Relaxed structures from a DFT study of a free-standing (001) film of 10 cation layers cut from rutile (P42/mnm) TiO2; 2×2 cell, with 8 H2O taken up on each face per 84 Å² cell

They can include metastable forms, forms that only their symmetry keeps from distorting, and reference structures, such as a clean host or a free molecule. Many lattices were held, and may come from another functional. Learned potentials proposed many of the starting structures, and made any amorphous part.

A film (32 H, 96 O and 40 Ti atoms), relaxed in r2SCAN+rVV10:
168
Lattice="9.1678 0 0 0 9.1678 0 0 0 31.8" pbc="T T F"
H 1.043 8.523 6.984
H 0.826 2.991 7.369
H 2.867 5.128 7.404
H 3.821 1.769 7.547
H 6.357 3.738 7.506
H 5.299 7.549 7.463
H 7.349 0.668 7.578
H 8.48 6.382 7.624
O 3.698 5.486 7.748
O 3.463 0.903 7.787
O 8.222 1.053 7.762
O 5.493 3.413 7.791
O 1.126 3.798 7.801
O 8.085 5.513 7.798
O 0.903 8.119 7.844
O 5.69 8.364 7.806
H 8.033 1.921 8.224
H 2.604 1.106 8.261
H 5.695 2.585 8.337
H 7.225 5.721 8.273
H 2.577 7.959 8.535
H 2.487 3.453 8.633
H 1.2 6.596 8.559
H 7.041 8.017 8.628
O 7.855 3.182 9.248
Ti 4.548 4.773 9.192
O 1.375 1.349 9.287
O 5.898 1.397 9.294
O 3.224 3.253 9.279
Ti 0.064 4.396 9.287
O 5.995 5.897 9.265
O 1.314 5.967 9.304
O 7.763 7.847 9.296
O 3.209 7.864 9.278
Ti 0.129 9.141 9.347
Ti 4.749 9.121 9.286
Ti 6.875 2.3 10.625
O 8.276 0.909 10.73
Ti 2.306 2.17 10.685
O 0.929 3.687 10.749
O 5.473 3.668 10.729
O 3.698 5.517 10.73
O 8.265 5.457 10.736
Ti 6.888 6.734 10.701
O 0.877 8.24 10.74
O 5.456 8.229 10.73
O 3.696 0.912 10.753
Ti 2.338 6.841 10.795
Ti 4.605 0.047 12.227
O 1.385 1.389 12.205
O 5.991 1.379 12.203
O 3.18 3.184 12.212
O 7.773 3.193 12.207
Ti 4.601 4.464 12.185
Ti 9.133 4.58 12.244
O 1.4 5.976 12.2
O 5.976 5.962 12.208
O 3.17 7.78 12.205
O 7.751 7.765 12.2
Ti 9.082 9.156 12.256
Ti 2.235 2.314 13.642
O 3.685 0.898 13.681
O 8.259 0.895 13.689
Ti 6.901 2.303 13.653
O 0.89 3.688 13.688
O 5.474 3.676 13.68
O 3.684 5.48 13.682
O 8.271 5.486 13.682
Ti 2.308 6.835 13.701
Ti 6.834 6.881 13.653
O 0.88 8.269 13.68
O 5.468 8.267 13.689
Ti 4.562 0.033 15.153
O 1.392 1.39 15.155
O 5.972 1.394 15.157
O 3.181 3.187 15.155
O 7.765 3.19 15.154
Ti 4.56 4.587 15.163
Ti 9.144 4.607 15.204
O 1.388 5.982 15.16
O 5.973 5.975 15.154
O 3.179 7.781 15.159
O 7.763 7.769 15.156
Ti 0.031 9.125 15.188
O 3.681 0.897 16.635
O 8.27 0.902 16.632
Ti 2.284 2.294 16.597
Ti 6.834 2.285 16.62
O 0.89 3.688 16.638
O 5.476 3.69 16.631
O 3.679 5.483 16.63
O 8.265 5.482 16.643
Ti 2.322 6.907 16.643
Ti 6.871 6.876 16.599
O 0.887 8.267 16.641
O 5.47 8.266 16.631
Ti 4.628 0.003 18.093
Ti 9.109 0.03 18.128
O 1.394 1.396 18.109
O 5.976 1.393 18.108
O 3.183 3.188 18.101
O 7.769 3.197 18.114
Ti 4.557 4.589 18.134
O 1.386 5.979 18.104
O 5.978 5.979 18.107
O 3.174 7.774 18.111
O 7.759 7.781 18.102
Ti 0.009 4.561 18.157
Ti 2.274 2.295 19.542
Ti 6.903 6.827 19.546
O 3.692 0.897 19.595
O 8.261 0.91 19.585
Ti 6.882 2.413 19.608
O 0.899 3.683 19.588
O 5.469 3.686 19.578
O 3.685 5.489 19.58
O 8.285 5.497 19.591
Ti 2.181 6.893 19.562
O 0.883 8.285 19.588
O 5.463 8.264 19.59
Ti 4.62 0.044 20.998
O 3.22 3.192 21.044
O 5.985 5.971 21.033
Ti 0.017 0.141 21.089
O 1.39 1.422 21.055
O 5.988 1.359 21.062
O 7.768 3.204 21.06
Ti 4.595 4.715 21.092
O 1.401 5.968 21.064
O 3.17 7.798 21.054
O 7.753 7.813 21.056
Ti 9.165 4.565 21.174
O 3.6 0.904 22.49
O 8.288 0.984 22.524
Ti 2.356 2.48 22.503
O 5.525 3.627 22.502
O 3.661 5.523 22.507
O 8.181 5.47 22.491
Ti 2.432 6.904 22.462
Ti 7.041 6.926 22.495
O 0.89 8.192 22.492
O 5.504 8.178 22.512
Ti 6.836 2.101 22.606
O 0.981 3.695 22.551
H 4.789 3.429 23.145
H 3.495 0.28 23.24
H 0.166 8.022 23.159
H 4.883 8.089 23.263
H 0.347 1.158 23.516
H 7.976 4.29 23.452
H 4.9 5.764 23.532
H 1.151 4.96 23.572
O 1.205 1.367 23.994
O 5.976 1.392 24.044
O 3.425 3.07 23.987
O 7.784 3.46 24
O 1.339 5.83 24.03
O 5.756 5.976 24.006
O 7.991 7.669 23.981
O 3.195 7.926 23.959
H 1.599 0.498 24.174
H 0.466 6.218 24.21
H 8.654 3.141 24.275
H 6.119 5.113 24.251
H 7.603 8.481 24.335
H 5.146 1.759 24.38
H 3.126 3.875 24.425
H 3.351 7.52 24.816

A film (32 H, 96 O and 40 Ti atoms), relaxed in r2SCAN+rVV10:
168
Lattice="9.1678 0 0 0 9.1678 0 0 0 31.8" pbc="T T F"
H 5.646 3.935 6.977
H 7.444 0.529 7.397
H 5.412 7.589 7.355
H 0.736 2.989 7.453
H 8.414 6.337 7.53
H 1.769 8.322 7.508
H 3.899 1.804 7.625
H 2.758 5.236 7.579
O 8.268 0.902 7.742
O 3.503 0.934 7.795
O 5.487 3.529 7.833
O 1.121 3.8 7.811
O 8.048 5.478 7.781
O 3.631 5.626 7.757
O 0.901 8.002 7.789
O 5.714 8.391 7.796
H 3.443 6.495 8.213
H 2.642 1.142 8.268
H 7.191 5.693 8.253
H 1.098 7.173 8.335
H 7.185 3.362 8.532
H 5.798 2.01 8.554
H 2.458 3.442 8.631
H 7.073 8.035 8.633
Ti 9.123 0.199 9.188
O 3.272 7.767 9.234
O 1.407 1.319 9.259
O 5.898 1.386 9.305
O 3.184 3.263 9.295
O 7.804 3.273 9.283
Ti 0.16 4.53 9.302
Ti 4.724 4.552 9.33
O 5.957 5.934 9.28
O 1.31 5.988 9.298
O 7.808 7.838 9.279
Ti 4.648 8.981 9.283
Ti 2.283 6.898 10.607
O 3.68 0.873 10.73
O 8.281 0.936 10.731
Ti 2.304 2.152 10.696
O 0.876 3.647 10.737
O 5.464 3.663 10.737
O 3.693 5.494 10.723
Ti 6.894 6.751 10.684
O 0.891 8.258 10.725
O 5.513 8.271 10.742
Ti 6.899 2.243 10.811
O 8.279 5.495 10.755
Ti 4.558 0 12.238
O 1.393 1.379 12.205
O 5.983 1.395 12.204
O 3.17 3.183 12.196
O 7.754 3.201 12.212
Ti 4.477 4.597 12.23
O 1.405 5.966 12.196
O 5.967 5.977 12.204
O 3.19 7.778 12.202
O 7.764 7.77 12.207
Ti 0.017 9.053 12.183
Ti 0.01 4.626 12.254
Ti 2.234 2.317 13.645
Ti 2.288 6.885 13.621
Ti 6.84 6.887 13.643
O 3.689 0.902 13.679
O 8.266 0.901 13.68
Ti 6.919 2.311 13.734
O 0.888 3.685 13.685
O 5.465 3.685 13.676
O 3.677 5.48 13.687
O 8.268 5.489 13.683
O 0.889 8.266 13.678
O 5.474 8.275 13.687
O 3.182 7.778 15.148
Ti 4.577 0.044 15.168
Ti 9.107 0.03 15.156
O 1.39 1.394 15.151
O 5.971 1.401 15.168
O 3.185 3.185 15.152
O 7.763 3.202 15.163
Ti 4.63 4.532 15.157
Ti 9.126 4.607 15.22
O 1.39 5.983 15.15
O 5.974 5.976 15.153
O 7.759 7.781 15.153
O 3.678 0.897 16.637
O 8.271 0.909 16.633
Ti 2.277 2.301 16.585
O 0.885 3.683 16.636
O 5.474 3.691 16.64
O 3.679 5.483 16.626
O 8.264 5.491 16.64
Ti 2.283 6.894 16.556
Ti 6.856 6.877 16.605
O 0.887 8.271 16.632
O 5.469 8.272 16.633
Ti 6.841 2.247 16.723
O 1.408 1.385 18.107
O 5.973 1.391 18.126
O 3.184 3.193 18.101
O 7.755 3.198 18.128
Ti 4.518 4.628 18.084
O 1.393 5.966 18.1
O 5.975 5.986 18.107
O 3.176 7.771 18.107
O 7.761 7.789 18.101
Ti 0.027 9.123 18.125
Ti 4.548 9.123 18.113
Ti 0.003 4.547 18.18
Ti 2.281 2.283 19.53
Ti 2.197 6.861 19.528
Ti 6.914 6.852 19.55
O 3.701 0.898 19.61
O 8.285 0.937 19.573
O 0.896 3.673 19.581
O 5.465 3.679 19.583
O 3.696 5.487 19.592
O 8.286 5.516 19.58
O 0.889 8.267 19.58
O 5.451 8.251 19.584
Ti 6.897 2.334 19.678
Ti 4.708 0.07 21.025
Ti 4.709 4.645 20.995
O 5.996 5.961 21.045
O 7.715 7.873 21.036
Ti 9.103 0.17 21.111
O 6.012 1.342 21.072
O 1.416 1.398 21.052
O 3.192 3.213 21.064
O 7.744 3.252 21.069
O 1.434 5.95 21.059
O 3.174 7.783 21.08
Ti 9.134 4.575 21.192
Ti 2.297 2.45 22.445
O 8.267 5.603 22.432
Ti 2.341 6.959 22.417
O 3.646 0.914 22.539
O 8.334 1.033 22.505
O 5.466 3.578 22.473
O 0.901 3.656 22.548
Ti 7.071 6.944 22.532
O 5.46 8.134 22.539
O 0.851 8.188 22.504
O 3.681 5.51 22.617
Ti 6.972 2.292 22.819
H 4.775 3.348 23.144
H 3.397 0.215 23.188
H 3.402 4.789 23.244
H 4.779 7.964 23.225
H 0.13 8.066 23.197
H 1.183 4.93 23.636
H 5.13 5.616 23.609
H 5.065 1.129 23.664
H 0.395 1.227 23.662
H 8.667 3.634 23.782
O 3.285 3.314 23.893
O 3.148 7.948 23.938
O 1.314 1.318 24.031
O 5.939 1.393 24.006
O 1.343 5.823 24.042
O 6.007 5.824 24.005
O 7.964 7.8 23.972
H 1.636 0.403 24.096
O 7.776 3.366 24.068
H 6.485 4.973 24.097
H 0.452 6.164 24.218
H 7.541 8.62 24.269
H 3.176 3.099 24.822
H 3.211 7.58 24.823

A film (32 H, 96 O and 40 Ti atoms), relaxed in r2SCAN+rVV10:
168
Lattice="9.1678 0 0 0 9.1678 0 0 0 31.9" pbc="T T F"
H 3.537 0.638 7.023
H 3.697 6.172 7.413
H 8.408 1.561 7.492
H 5.405 3.004 7.539
H 1.78 4.072 7.48
H 7.296 5.262 7.631
H 0.765 7.399 7.647
H 6.422 8.55 7.647
O 0.942 3.715 7.812
O 5.547 8.159 7.819
O 1.123 8.274 7.849
O 8.024 0.76 7.872
O 3.625 1.012 7.903
O 5.742 3.826 7.915
O 3.401 5.378 7.871
O 8.159 5.652 7.853
H 5.728 7.289 8.274
H 1.983 8.082 8.321
H 7.962 6.496 8.354
H 1.977 1.215 8.588
H 3.416 2.553 8.611
H 6.694 1.173 8.695
H 6.967 3.462 8.666
H 2.112 5.726 8.684
Ti 0.091 4.419 9.25
Ti 4.609 4.729 9.238
O 1.351 1.316 9.335
O 7.754 3.25 9.298
O 1.346 5.931 9.313
O 5.853 6.045 9.341
O 7.862 7.749 9.349
Ti 4.442 0.037 9.386
Ti 9.002 0.045 9.363
O 5.967 1.34 9.36
O 3.295 3.183 9.356
O 3.218 7.813 9.358
Ti 6.891 6.899 10.687
O 3.691 0.923 10.798
O 8.279 0.934 10.794
Ti 2.28 2.339 10.842
O 0.872 3.646 10.776
O 5.501 3.719 10.797
O 3.636 5.461 10.795
O 8.271 5.491 10.786
Ti 2.293 6.986 10.751
O 0.888 8.253 10.818
O 5.48 8.282 10.795
Ti 6.783 2.354 10.861
Ti 4.573 4.655 12.227
Ti 9.113 4.69 12.238
O 1.409 1.392 12.255
O 5.98 1.403 12.271
O 3.173 3.191 12.256
O 7.771 3.195 12.275
O 1.388 5.974 12.274
O 5.968 5.989 12.267
O 3.195 7.77 12.266
O 7.761 7.79 12.267
Ti 0.005 9.144 12.309
Ti 4.629 9.129 12.305
O 3.693 0.897 13.739
O 8.274 0.901 13.748
O 0.893 3.686 13.745
O 5.473 3.681 13.738
O 3.686 5.481 13.746
O 8.264 5.487 13.74
Ti 2.291 6.818 13.723
Ti 6.877 6.874 13.693
O 0.899 8.273 13.744
Ti 2.235 2.34 13.753
Ti 6.935 2.314 13.78
O 5.48 8.275 13.753
Ti 4.537 0.053 15.207
O 1.397 1.392 15.219
O 5.977 1.398 15.227
O 3.188 3.182 15.22
O 7.774 3.195 15.226
Ti 4.625 4.518 15.201
Ti 0.01 4.57 15.248
O 1.395 5.979 15.216
O 5.978 5.977 15.21
O 3.185 7.778 15.217
O 7.768 7.772 15.214
Ti 0.011 9.135 15.256
Ti 6.856 6.86 16.642
O 3.684 0.898 16.701
O 8.275 0.904 16.695
Ti 6.832 2.244 16.736
Ti 2.278 2.276 16.696
O 0.895 3.687 16.699
O 5.482 3.688 16.697
O 3.681 5.479 16.694
O 8.272 5.479 16.698
Ti 2.344 6.885 16.668
O 0.891 8.268 16.699
O 5.477 8.267 16.695
O 1.401 1.395 18.172
O 5.98 1.391 18.178
O 3.184 3.189 18.165
O 7.768 3.196 18.179
Ti 4.542 4.606 18.179
Ti 9.16 4.588 18.202
O 1.385 5.98 18.166
O 5.98 5.979 18.168
O 3.181 7.773 18.17
O 7.766 7.778 18.165
Ti 4.607 9.124 18.156
Ti 9.122 9.157 18.198
O 8.269 0.909 19.645
Ti 2.263 2.315 19.621
O 0.899 3.684 19.647
O 5.471 3.688 19.642
O 3.686 5.492 19.642
Ti 6.901 6.834 19.605
Ti 2.185 6.876 19.618
O 3.696 0.898 19.657
Ti 6.878 2.422 19.685
O 8.284 5.496 19.654
O 0.89 8.286 19.651
O 5.467 8.264 19.653
Ti 0.009 0.15 21.148
Ti 4.609 0.057 21.057
O 1.393 1.426 21.122
O 5.992 1.361 21.129
O 3.222 3.193 21.11
O 7.774 3.203 21.129
O 1.406 5.967 21.122
O 5.99 5.973 21.095
O 3.175 7.8 21.113
O 7.757 7.815 21.115
Ti 0.001 4.566 21.231
Ti 4.607 4.713 21.152
O 8.184 5.471 22.548
Ti 2.439 6.91 22.522
O 0.896 8.193 22.546
O 3.606 0.907 22.556
O 8.291 0.983 22.594
Ti 2.355 2.484 22.574
O 5.528 3.627 22.567
O 0.984 3.697 22.616
O 3.665 5.524 22.565
Ti 7.045 6.93 22.556
O 5.513 8.181 22.572
Ti 6.838 2.099 22.675
H 4.791 3.432 23.211
H 0.175 8.02 23.214
H 3.504 0.282 23.306
H 4.896 8.094 23.325
H 7.976 4.294 23.509
H 0.353 1.153 23.582
H 1.152 4.967 23.635
H 4.903 5.767 23.591
O 8 7.661 24.045
O 3.197 7.931 24.021
O 1.214 1.36 24.057
O 5.977 1.395 24.115
O 3.427 3.076 24.055
O 7.785 3.465 24.062
O 1.342 5.837 24.091
O 5.758 5.979 24.067
H 1.61 0.49 24.228
H 8.657 3.148 24.336
H 6.122 5.118 24.314
H 0.47 6.228 24.271
H 7.615 8.471 24.406
H 5.148 1.765 24.452
H 3.13 3.884 24.488
H 3.355 7.523 24.877
